Relaxed structures: R-3m Sb(0001) on P-6m2 WC(10-11)

4 cells of Sb(0001) on 6 of WC(10-11), with [10-10] along [10-1-2]; the film is strained by +1.0% and +0.6% in the plane and −1.1% along its normal. The learned potential PET-MAD placed the film on the substrate, for up to three pairs of terminations. DFT then relaxed up to 6 Å on each side of the interface, with the rest of the substrate held and the rest of the film rigid, and the same atoms of each slab alone.

The interface (C42Sb32W42), relaxed in r2SCAN+rVV10:
116
Lattice="0 7.5774 0 -8.7147 0 0 0 0 40.32" pbc="T T F"
C -5.812 2.945 6.84
C -2.908 2.945 6.84
C -0.003 2.945 6.84
C -7.265 6.734 6.84
C -4.36 6.734 6.84
C -1.455 6.734 6.84
W -7.26 1.397 7.126
W -4.355 1.397 7.126
W -1.45 1.397 7.126
W -8.713 5.185 7.126
W -5.808 5.185 7.126
W -2.903 5.185 7.126
C -5.81 0.858 8.682
C -2.905 0.858 8.682
C -0.001 0.858 8.682
C -7.263 4.646 8.682
C -4.358 4.646 8.682
C -1.453 4.646 8.682
W -5.811 3.023 8.975
W -2.906 3.023 8.975
W -0.001 3.023 8.975
W -7.263 6.812 8.975
W -4.358 6.812 8.975
W -1.453 6.812 8.975
C -7.264 2.512 10.578
C -4.359 2.512 10.578
C -1.454 2.512 10.578
C -5.811 6.301 10.578
C -2.906 6.301 10.578
C -0.001 6.301 10.578
W -5.81 0.901 10.882
W -2.905 0.901 10.882
W 0 0.901 10.882
W -7.262 4.69 10.882
W -4.357 4.69 10.882
W -1.452 4.69 10.882
C -7.262 0.393 12.46
C -4.357 0.393 12.46
C -1.452 0.393 12.46
C -5.81 4.182 12.46
C -2.905 4.182 12.46
C 0 4.182 12.46
W -7.262 2.566 12.774
W -4.357 2.566 12.774
W -1.452 2.566 12.774
W -5.81 6.355 12.774
W -2.905 6.355 12.774
W 0 6.355 12.774
C -5.809 2.061 14.347
C -2.903 2.06 14.35
C -0.002 2.058 14.349
C -4.356 5.847 14.349
C -1.454 5.849 14.35
C -7.263 5.85 14.347
W -4.353 0.443 14.648
W -1.457 0.443 14.647
W -7.265 0.452 14.648
W -5.807 4.24 14.648
W -2.9 4.232 14.647
W -0.004 4.232 14.648
C -7.267 3.737 16.223
C -4.357 3.735 16.224
C -1.452 3.739 16.229
C -5.805 7.526 16.223
C -2.905 7.527 16.229
C 0 7.524 16.224
W -5.802 2.115 16.535
W -7.27 5.903 16.535
W -2.899 2.108 16.551
W -0.013 2.114 16.553
W -4.344 5.903 16.553
W -1.458 5.896 16.551
C -7.258 1.603 18.043
C -5.814 5.392 18.043
C -4.36 1.616 18.054
C -1.445 1.617 18.093
C -8.712 5.405 18.054
C -2.912 5.405 18.093
W -5.781 0.001 18.36
W -2.859 0.008 18.408
W -7.291 3.79 18.36
W -4.38 3.768 18.372
W -1.498 3.797 18.408
W -8.692 7.557 18.372
Sb -7.245 1.436 20.318
Sb -5.827 5.225 20.318
Sb -4.28 0.351 20.812
Sb -0.077 4.14 20.812
Sb -3.162 3.233 20.856
Sb -1.196 7.022 20.856
Sb -1.101 1.881 22.496
Sb -3.255 5.669 22.496
Sb -7.626 0.637 24.539
Sb -3.225 0.621 24.542
Sb -5.445 4.426 24.54
Sb -1.131 4.409 24.542
Sb -7.625 3.143 26.069
Sb -3.268 3.143 26.069
Sb -5.446 6.932 26.069
Sb -1.089 6.932 26.069
Sb -5.446 1.88 28.305
Sb -1.089 1.88 28.305
Sb -7.625 5.669 28.305
Sb -3.268 5.669 28.305
Sb -7.626 0.616 29.78
Sb -3.268 0.616 29.78
Sb -5.447 4.404 29.78
Sb -1.09 4.404 29.78
Sb -7.625 3.137 32.088
Sb -3.268 3.137 32.088
Sb -5.447 6.926 32.088
Sb -1.089 6.926 32.088
Sb -5.447 1.87 33.568
Sb -1.09 1.87 33.568
Sb -7.626 5.659 33.568
Sb -3.268 5.659 33.568

The strained slab of R-3m Sb(0001) alone (Sb32), relaxed in r2SCAN+rVV10:
32
Lattice="0 7.5774 0 -8.7147 0 0 0 0 25.92" pbc="T T F"
Sb -7.622 2.996 6.546
Sb -3.266 2.998 6.545
Sb -5.443 6.786 6.547
Sb -1.086 6.786 6.547
Sb -5.443 1.741 8.059
Sb -1.087 1.742 8.059
Sb -7.622 5.529 8.059
Sb -3.265 5.529 8.06
Sb -7.625 0.459 10.347
Sb -3.267 0.459 10.348
Sb -5.446 4.247 10.348
Sb -1.088 4.248 10.348
Sb -7.625 2.989 11.847
Sb -3.267 2.989 11.847
Sb -5.446 6.778 11.847
Sb -1.089 6.778 11.847
Sb -5.446 1.726 14.084
Sb -1.089 1.726 14.084
Sb -7.625 5.515 14.084
Sb -3.267 5.515 14.084
Sb -7.625 0.461 15.558
Sb -3.268 0.461 15.558
Sb -5.447 4.25 15.558
Sb -1.089 4.25 15.558
Sb -7.625 2.983 17.866
Sb -3.268 2.983 17.866
Sb -5.446 6.772 17.866
Sb -1.089 6.772 17.866
Sb -5.447 1.716 19.346
Sb -1.089 1.716 19.346
Sb -7.625 5.505 19.346
Sb -3.268 5.505 19.346
